Relaxed crystal structures

PtO2 (Pnma), relaxed in r2SCAN:
{"group": "Pbnm", "cell": {"a": 4.298, "b": 10.038, "c": 3.131}, "sites": [["Pt", "4c", -0.0198, 0.8679, 0.25], ["O", "4c", 0.7745, 0.2007, 0.25], ["O", "4c", 0.2318, 0.0396, 0.25]]}
